Relaxed point defects in NaGaGeSe4 (I-4)

Each is one defect in a periodic cell, named by the atoms that it adds and removes. Nearby atoms may have rearranged, and its site needn't be the most stable one. Unless it was free, the lattice is the bulk crystal's, which may come from another functional.

Ga in place of one Na atom (Ga9Ge8Na7Se32, charge +2), relaxed in r2SCAN+rVV10:
56
Lattice="6.4684 6.4684 -9.0676 6.4684 6.4684 9.0676 6.4684 -6.4684 -9.0676" pbc="T T T"
Se 11.542 1.423 -14.659
Na 9.754 -3.15 -13.387
Ga 12.933 0 -13.311
Se 11.366 -1.268 -12.022
Ge 9.596 0.129 -11.231
Se 14.992 4.653 -10.483
Se 8.168 -1.547 -10.275
Se 10.935 1.879 -10.319
Se 8.187 5.024 -10.242
Ga 9.506 -3.196 -9.177
Na 12.932 0.001 -9.084
Ga 6.466 6.467 -9.064
Ga 9.733 3.433 -8.951
Na 6.46 -0.001 -8.493
Se 7.914 -4.747 -7.892
Se 11.386 4.769 -7.855
Se 14.805 1.999 -7.825
Se 8.276 2.055 -7.655
Ge 13.06 3.337 -6.899
Ge 6.314 -3.373 -6.656
Ge 6.616 3.369 -6.655
Se 11.663 1.558 -6.129
Se 7.741 -1.667 -5.792
Se 5.188 1.661 -5.797
Se 14.348 4.949 -5.756
Se 11.53 7.981 -5.764
Se 7.855 5.043 -5.59
Na 9.789 3.176 -4.754
Ga 6.468 0.001 -4.532
Ga 12.936 6.465 -4.532
Na 9.651 9.606 -4.326
Se 11.511 -1.393 -3.492
Se 4.799 -1.271 -3.274
Se 8.14 1.268 -3.274
Se 11.415 5.054 -3.312
Se 14.441 7.878 -3.297
Se 8.028 7.737 -2.951
Ge 9.845 -0.159 -2.41
Ge 3.093 0.156 -2.409
Ge 9.8 6.335 -2.168
Se 4.408 1.818 -1.416
Se 11.22 1.445 -1.179
Se 8.464 4.589 -1.247
Se 11.231 8.014 -1.217
Na 6.461 -0.004 -0.59
Ga 9.9 9.666 -0.116
Ga 9.67 3.03 0.113
Se 8.017 1.69 1.204
Se 11.487 11.214 1.176
Se 4.601 4.468 1.251
Se 11.124 4.408 1.411
Ge 6.35 3.125 2.166
Se 7.744 4.9 2.949
Ga 6.469 6.467 4.233
Na 9.607 3.283 4.341
Se 7.888 7.857 5.584

Ga in place of one Na atom (Ga9Ge8Na7Se32, charge +1, atomic moments summing to 0.7 μB), relaxed in r2SCAN+rVV10:
56
Lattice="6.4684 6.4684 -9.0676 6.4684 6.4684 9.0676 6.4684 -6.4684 -9.0676" pbc="T T T"
Se 11.561 1.451 -14.796
Ga 12.934 0 -13.458
Na 16.12 3.205 -13.484
Se 11.373 -1.287 -12.171
Ge 9.642 0.092 -11.28
Se 14.936 4.646 -10.441
Se 8.24 -1.557 -10.284
Se 11.017 1.794 -10.347
Se 8.318 4.901 -10.274
Ga 9.592 -3.153 -9.12
Ga 19.401 6.468 -9.064
Ga 9.774 3.354 -9.017
Na 6.463 -0.003 -8.571
Se 8.052 -4.615 -7.862
Se 14.715 1.919 -7.795
Se 11.375 4.69 -7.844
Se 8.271 2.013 -7.709
Ge 13.023 3.29 -6.84
Ge 6.368 -3.317 -6.738
Ge 6.565 3.315 -6.737
Se 11.638 1.552 -5.971
Se 7.749 -1.603 -5.824
Se 5.178 1.605 -5.825
Se 14.334 4.933 -5.761
Se 11.541 7.998 -5.765
Se 7.838 5.016 -5.727
Na 9.718 3.189 -4.669
Ga 6.466 0.002 -4.534
Ga 12.936 6.466 -4.538
Na 3.274 3.253 -4.4
Se 11.482 -1.381 -3.354
Se 11.398 5.075 -3.314
Se 14.464 7.857 -3.302
Se 4.854 -1.273 -3.248
Se 8.079 1.272 -3.246
Se 8.025 7.753 -3.102
Ge 9.783 -0.118 -2.329
Ge 3.152 0.113 -2.326
Ge 9.759 6.374 -2.216
Se 4.465 1.821 -1.372
Se 8.384 4.673 -1.281
Se 11.083 1.565 -1.212
Se 11.163 8.023 -1.221
Na 6.465 -0.004 -0.498
Ga 9.813 9.62 -0.057
Ga 9.629 3.112 0.047
Na 6.463 6.464 -0.011
Se 8.029 1.772 1.216
Se 11.352 11.08 1.203
Se 4.688 4.542 1.284
Se 11.128 4.451 1.358
Ge 6.388 3.173 2.23
Se 7.77 4.91 3.105
Na 9.682 3.269 4.417
Ga 6.468 6.467 4.385
Se 7.912 7.842 5.727

Ge in place of one Se atom (Ga8Ge9Na8Se31, charge -2), relaxed in r2SCAN+rVV10:
56
Lattice="6.4684 6.4684 -9.0676 6.4684 6.4684 9.0676 6.4684 -6.4684 -9.0676" pbc="T T T"
Se 11.569 1.508 -14.724
Ga 12.946 0.076 -13.471
Na 9.695 -3.205 -13.079
Se 11.459 -1.236 -12.093
Ge 9.672 0.074 -11.202
Se 14.923 4.697 -10.307
Se 8.357 4.769 -10.338
Se 8.341 -1.585 -10.182
Se 11.007 1.8 -10.247
Ga 9.723 3.361 -8.968
Ga 9.547 -3.314 -8.875
Na 6.491 -0.113 -8.507
Se 14.619 1.905 -7.822
Se 11.365 4.711 -7.828
Se 8.193 2.03 -7.669
Ge 6.558 -3.501 -6.953
Ge 12.98 3.289 -6.804
Ge 6.468 3.342 -6.693
Se 7.634 -1.427 -5.956
Se 11.569 1.62 -5.865
Se 11.686 8.031 -5.859
Se 5.034 1.699 -5.752
Se 14.373 4.863 -5.708
Se 7.817 4.924 -5.583
Na 9.465 -3.324 -5.006
Ga 12.85 -0.059 -4.686
Ga 6.381 0.042 -4.61
Ga 13.038 6.52 -4.57
Na 9.672 3.151 -4.254
Se 11.22 -1.422 -3.555
Se 11.444 5.191 -3.355
Se 4.856 -1.301 -3.306
Se 14.519 7.872 -3.272
Se 7.863 1.269 -3.139
Se 8.083 7.849 -3.118
Ge 9.671 -0.079 -2.365
Ge 3.172 0.024 -2.29
Ge 9.8 6.465 -2.231
Se 11.029 1.648 -1.457
Se 4.431 1.844 -1.482
Se 8.452 4.694 -1.394
Se 11.163 8.025 -1.073
Na 6.41 0.075 -0.528
Na 6.567 6.503 -0.317
Na 12.973 0.116 -0.14
Ga 9.722 3.14 -0.051
Ga 9.812 9.662 0.059
Se 4.942 4.566 1.033
Se 8.115 1.787 1.115
Se 11.32 11.117 1.236
Se 11.125 4.378 1.377
Ge 1.887 1.547 1.515
Ge 6.519 3.233 2.126
Se 7.825 4.934 3.167
Na 9.708 3.273 4.459
Se 7.849 7.704 5.774

Ge in place of one Se atom (Ga8Ge9Na8Se31, charge -1, atomic moments summing to 0.4 μB), relaxed in r2SCAN+rVV10:
56
Lattice="6.4684 6.4684 -9.0676 6.4684 6.4684 9.0676 6.4684 -6.4684 -9.0676" pbc="T T T"
Se 11.588 1.432 -14.833
Se 11.441 -1.236 -12.138
Ge 9.655 0.106 -11.284
Se 8.316 -1.575 -10.299
Se 10.995 1.81 -10.305
Se 14.929 4.684 -10.306
Se 8.361 4.92 -10.247
Ga 9.612 -3.261 -9.062
Ga 9.719 3.371 -9.015
Na 19.281 6.468 -8.964
Na 6.474 -0.133 -8.605
Se 14.571 1.884 -7.783
Se 8.189 1.985 -7.778
Se 11.334 4.692 -7.818
Ge 6.509 -3.471 -6.979
Ge 12.948 3.297 -6.775
Ge 6.493 3.226 -6.699
Se 7.716 -1.582 -5.942
Se 5.127 1.525 -5.765
Se 11.54 1.64 -5.804
Se 11.584 8.068 -5.839
Se 14.326 4.921 -5.737
Se 7.831 4.858 -5.641
Na 9.62 -3.182 -4.607
Ga 6.447 -0.111 -4.574
Ga 12.885 0.019 -4.636
Ga 12.99 6.562 -4.577
Ga 6.486 6.473 -4.462
Na 3.325 3.276 -4.278
Na 9.691 3.195 -4.22
Se 14.532 7.929 -3.353
Se 4.859 -1.375 -3.271
Se 11.41 -1.368 -3.333
Se 11.457 5.209 -3.31
Se 7.958 1.192 -3.205
Se 8.061 7.816 -3.194
Ge 9.734 -0.078 -2.273
Ge 3.22 0.062 -2.316
Ge 9.771 6.47 -2.239
Se 4.537 1.871 -1.554
Se 8.409 4.714 -1.388
Se 11.033 1.677 -1.328
Se 11.123 8.043 -1.093
Na 6.407 0.031 -0.479
Na 6.502 6.496 -0.253
Ga 9.655 3.176 -0.017
Ga 9.759 9.62 0.093
Se 4.821 4.624 1.092
Se 8.032 1.844 1.15
Ge 1.977 1.62 1.439
Se 11.104 4.407 1.407
Se 11.228 10.998 1.398
Ge 6.416 3.277 2.15
Se 7.757 4.971 3.143
Na 9.739 3.29 4.232
Se 7.96 7.79 5.719

Ge in place of one Na atom (Ga8Ge9Na7Se32, charge +3), relaxed in r2SCAN+rVV10:
56
Lattice="6.4684 6.4684 -9.0676 6.4684 6.4684 9.0676 6.4684 -6.4684 -9.0676" pbc="T T T"
Ge 12.934 0.002 -18.112
Se 11.522 1.411 -14.673
Na 9.744 -3.131 -13.383
Ga 12.934 0.003 -13.325
Se 11.367 -1.252 -12.027
Ge 9.584 0.129 -11.245
Se 14.968 4.662 -10.483
Se 8.161 -1.569 -10.315
Se 10.921 1.901 -10.35
Se 8.152 5.044 -10.225
Ga 9.56 -3.16 -9.234
Na 12.934 0.008 -9.107
Ga 9.752 3.384 -8.898
Na 6.465 0 -8.565
Se 7.905 -4.763 -7.891
Se 14.817 2 -7.8
Se 11.366 4.768 -7.827
Se 8.257 2.033 -7.638
Ge 13.056 3.341 -6.885
Ge 6.299 -3.365 -6.623
Ge 6.63 3.362 -6.613
Se 11.663 1.554 -6.131
Se 7.75 -1.676 -5.777
Se 5.173 1.67 -5.776
Se 14.356 4.961 -5.774
Se 11.521 7.966 -5.79
Se 7.875 5.052 -5.595
Na 9.796 3.171 -4.743
Ga 6.468 0.002 -4.522
Ga 12.934 6.466 -4.548
Na 9.659 9.585 -4.338
Se 11.519 -1.412 -3.495
Se 4.786 -1.274 -3.267
Se 8.15 1.271 -3.26
Se 11.424 5.055 -3.318
Se 14.424 7.878 -3.297
Se 8.027 7.727 -2.954
Ge 9.844 -0.187 -2.43
Ge 3.09 0.178 -2.43
Ge 9.81 6.337 -2.179
Se 4.432 1.804 -1.424
Se 8.474 4.57 -1.275
Se 11.238 8.034 -1.252
Se 11.25 1.423 -1.169
Na 6.463 -0.002 -0.534
Ga 9.851 9.631 -0.165
Ga 9.654 3.081 0.163
Se 8.042 1.694 1.23
Se 11.501 11.233 1.179
Se 4.597 4.465 1.267
Se 11.143 4.436 1.424
Ge 6.358 3.121 2.178
Se 7.747 4.902 2.953
Ga 6.468 6.465 4.232
Na 9.6 3.276 4.353
Se 7.876 7.871 5.585

Ge in place of one Na atom (Ga8Ge9Na7Se32, charge +1), relaxed in r2SCAN+rVV10:
56
Lattice="6.4684 6.4684 -9.0676 6.4684 6.4684 9.0676 6.4684 -6.4684 -9.0676" pbc="T T T"
Se 11.549 1.519 -14.953
Ga 12.934 0.001 -13.711
Na 9.627 -3.283 -13.38
Se 11.437 -1.348 -12.412
Ge 9.785 -0.055 -11.329
Se 8.455 -1.795 -10.408
Se 8.497 4.641 -10.368
Se 11.129 1.616 -10.306
Se 14.726 4.866 -10.317
Ga 16.155 3.36 -9.1
Ga 9.767 3.073 -8.991
Na 12.934 6.463 -8.681
Se 7.982 -4.699 -8.023
Se 8.11 1.803 -7.832
Se 14.722 1.986 -7.735
Se 11.196 4.484 -7.676
Ge 6.417 -3.274 -6.878
Ge 6.516 3.277 -6.881
Ge 12.98 3.237 -6.732
Se 7.821 -1.646 -5.856
Se 5.11 1.652 -5.858
Se 7.851 4.955 -5.89
Se 11.639 1.514 -5.779
Se 14.284 4.94 -5.73
Se 11.589 7.987 -5.729
Ga 6.468 0.004 -4.703
Na 9.753 3.303 -4.585
Na 16.114 9.625 -4.559
Ga 12.936 6.463 -4.439
Na 9.774 9.747 -4.317
Se 4.912 -1.34 -3.439
Se 8.019 1.346 -3.432
Se 7.964 7.814 -3.343
Se 11.373 5.161 -3.152
Se 14.491 7.763 -3.141
Se 11.467 -1.245 -3.003
Ge 9.62 6.517 -2.268
Ge 3.345 -0.077 -2.236
Ge 9.59 0.077 -2.237
Se 10.907 1.825 -1.298
Se 10.946 8.259 -1.347
Se 4.673 1.601 -1.241
Se 8.273 4.849 -1.242
Ge 12.929 -0.007 -0.732
Na 12.931 6.464 -0.371
Ga 3.244 3.106 -0.022
Ga 9.637 3.395 0.077
Na 6.462 6.459 0.316
Se 11.416 11.166 1.04
Se 11.286 4.667 1.241
Se 4.678 4.471 1.349
Se 8.206 1.976 1.383
Ge 6.428 3.222 2.34
Se 7.768 4.945 3.295
Ga 6.471 6.467 4.589
Se 7.936 7.714 6.067

Ge in place of one Na atom (Ga8Ge9Na7Se32, charge +2, atomic moments summing to 0.7 μB), relaxed in r2SCAN+rVV10:
56
Lattice="6.4684 6.4684 -9.0676 6.4684 6.4684 9.0676 6.4684 -6.4684 -9.0676" pbc="T T T"
Se 11.542 1.485 -14.978
Ga 12.935 0.002 -13.698
Na 9.61 -3.263 -13.33
Se 11.44 -1.335 -12.391
Ge 9.779 -0.034 -11.33
Se 8.45 -1.786 -10.42
Se 11.111 1.66 -10.311
Se 8.466 4.707 -10.318
Se 14.72 4.854 -10.343
Ga 16.166 3.361 -9.132
Ga 9.764 3.075 -8.939
Na 12.934 6.464 -8.682
Se 7.95 -4.739 -8.065
Se 8.095 1.801 -7.825
Se 14.761 2.002 -7.726
Se 11.199 4.496 -7.65
Ge 6.403 -3.295 -6.875
Ge 6.53 3.297 -6.876
Ge 13.002 3.244 -6.731
Se 7.857 4.986 -5.911
Se 7.816 -1.681 -5.833
Se 11.653 1.509 -5.8
Se 5.112 1.684 -5.837
Se 14.292 4.949 -5.721
Se 11.581 7.979 -5.721
Ga 6.466 0.004 -4.712
Na 9.777 3.331 -4.669
Na 16.09 9.595 -4.651
Ga 12.935 6.462 -4.427
Na 9.792 9.725 -4.272
Se 4.862 -1.339 -3.474
Se 8.072 1.341 -3.47
Se 7.96 7.802 -3.318
Se 11.378 5.143 -3.144
Se 14.483 7.782 -3.135
Se 11.529 -1.257 -2.952
Ge 3.337 -0.039 -2.258
Ge 9.599 0.039 -2.258
Ge 9.623 6.496 -2.263
Se 10.954 8.25 -1.356
Se 4.679 1.612 -1.268
Se 10.937 1.758 -1.247
Se 8.288 4.804 -1.243
Na 12.934 6.463 -0.39
Ga 3.235 3.106 -0.055
Ga 9.637 3.392 0.129
Na 6.464 6.464 0.328
Se 11.448 11.208 1.001
Se 11.302 4.667 1.247
Se 8.203 1.965 1.415
Se 4.642 4.46 1.353
Ge 6.405 3.216 2.341
Se 7.755 4.951 3.272
Ga 6.471 6.466 4.575
Se 7.874 7.724 6.117
Ge 6.461 6.462 8.334

Ge in place of one Ga atom (Ga19Ge21Na20Se80, charge +1), relaxed in r2SCAN+rVV10:
140
Lattice="12.9368 6.4684 -9.0676 -6.4684 12.9368 -9.0676 12.9368 6.4684 9.0676" pbc="T T T"
Se 7.777 17.889 -14.87
Na 9.708 16.133 -13.611
Na 3.189 16.16 -13.622
Se 1.528 14.266 -12.318
Se 7.993 14.271 -12.317
Se 4.946 18.092 -12.342
Se 11.382 18.05 -12.337
Ge 3.236 12.946 -11.336
Ge 9.699 12.945 -11.33
Ge 9.707 19.354 -11.315
Se -1.896 14.624 -10.354
Se 4.576 14.648 -10.358
Se 11 21.121 -10.416
Se 8.369 11.255 -10.328
Se 11.027 14.649 -10.35
Se 8.337 17.714 -10.318
Se 14.833 17.712 -10.338
Ga 3.233 9.702 -9.067
Ga 9.692 9.699 -9.072
Na -0.003 12.928 -9.072
Na 6.459 12.939 -9.063
Na 12.913 12.929 -9.062
Ga 3.238 16.162 -9.065
Na 12.929 19.43 -9.075
Ga 16.161 22.644 -9.088
Ga 9.696 16.164 -9.05
Se 14.629 8.341 -7.815
Se 8.178 8.363 -7.777
Se -1.711 11.043 -7.778
Se 4.779 11.025 -7.79
Se 1.682 14.84 -7.809
Se 8.154 14.833 -7.782
Se 14.627 14.836 -7.797
Se 4.748 17.49 -7.765
Se 11.236 17.507 -7.792
Se 17.713 17.507 -7.799
Se 14.647 21.315 -7.784
Se 17.711 24.003 -7.82
Se 11.221 11 -7.723
Ge -0.009 9.704 -6.797
Ge 6.476 9.701 -6.797
Ge 12.987 9.711 -6.821
Ge 6.459 16.164 -6.787
Ge 12.938 16.171 -6.808
Ge 19.35 22.632 -6.823
Se 7.798 4.948 -5.825
Se -1.33 7.993 -5.82
Se 5.142 8.011 -5.803
Se 11.621 7.989 -5.798
Se 1.325 11.395 -5.803
Se 7.797 11.413 -5.821
Se 14.289 11.391 -5.804
Se -1.332 14.457 -5.825
Se 5.128 14.471 -5.799
Se 11.604 14.468 -5.826
Se 18.07 14.474 -5.825
Se 7.796 17.871 -5.822
Se 14.27 17.869 -5.825
Se 11.608 20.947 -5.819
Se 18.05 20.952 -5.804
Na 16.214 9.715 -4.555
Ga 0.003 6.47 -4.523
Ga 6.464 6.467 -4.53
Ge 12.935 6.47 -4.536
Na 3.233 9.703 -4.531
Na 9.693 9.748 -4.529
Ga 0.001 12.938 -4.53
Ga 6.464 12.935 -4.524
Ga 12.933 12.941 -4.538
Ga 19.402 12.94 -4.544
Na 3.228 16.174 -4.528
Na 9.698 16.167 -4.54
Na 16.17 16.171 -4.539
Ga 12.938 19.402 -4.544
Ga 19.408 19.402 -4.538
Se 8.018 7.823 -3.269
Se 14.457 7.783 -3.276
Se 14.479 14.262 -3.266
Se 20.939 14.274 -3.27
Se 11.401 18.067 -3.268
Se 17.862 18.08 -3.266
Se -1.544 5.142 -3.247
Se 4.937 5.138 -3.242
Se 1.538 7.802 -3.243
Se 4.929 11.604 -3.243
Se 11.413 11.606 -3.245
Se 17.876 11.607 -3.25
Se 1.529 14.267 -3.243
Se 8.01 14.264 -3.248
Se 4.932 18.077 -3.246
Ge 3.235 6.471 -2.256
Ge 3.232 12.934 -2.257
Ge 9.703 12.929 -2.262
Ge 16.168 12.928 -2.268
Ge 22.631 12.945 -2.279
Ge 9.709 19.397 -2.278
Ge 9.694 6.519 -2.247
Se 1.898 4.767 -1.279
Se 8.404 4.752 -1.348
Se 4.57 8.161 -1.27
Se 11.065 8.16 -1.253
Se 8.377 11.225 -1.282
Se 14.828 11.225 -1.291
Se 21.299 11.249 -1.287
Se 4.569 14.638 -1.279
Se 11.034 14.619 -1.259
Se 17.493 14.626 -1.278
Se 23.959 14.657 -1.303
Se 8.381 17.685 -1.303
Se 14.848 17.716 -1.278
Ga 3.242 3.228 -0.02
Na 6.476 6.444 -0.008
Ga 3.233 9.702 0
Ga 9.707 9.709 0.018
Ga 16.166 9.711 0.002
Na 6.491 12.945 0.006
Na 12.946 12.934 0.004
Na 19.407 12.946 -0.004
Ga 9.711 16.175 -0.004
Na 12.934 6.47 0.145
Se 4.758 4.558 1.281
Se 8.168 8.366 1.278
Se 14.655 8.383 1.304
Se 11.249 11.04 1.285
Se 17.723 11.033 1.257
Se 14.625 14.848 1.278
Se 8.183 14.875 1.347
Ge 6.462 3.232 2.264
Ge 6.465 9.703 2.259
Ge 12.943 9.71 2.28
Ge 19.411 9.705 2.265
Se 7.795 4.927 3.248
Se 11.607 8.003 3.247
Se 7.8 11.407 3.242
Se 14.274 11.403 3.268
Ga 12.936 6.468 4.534
Na 9.705 9.708 4.528
Na 16.175 9.701 4.539
Se 14.472 7.796 5.821
Na 12.937 6.47 8.926
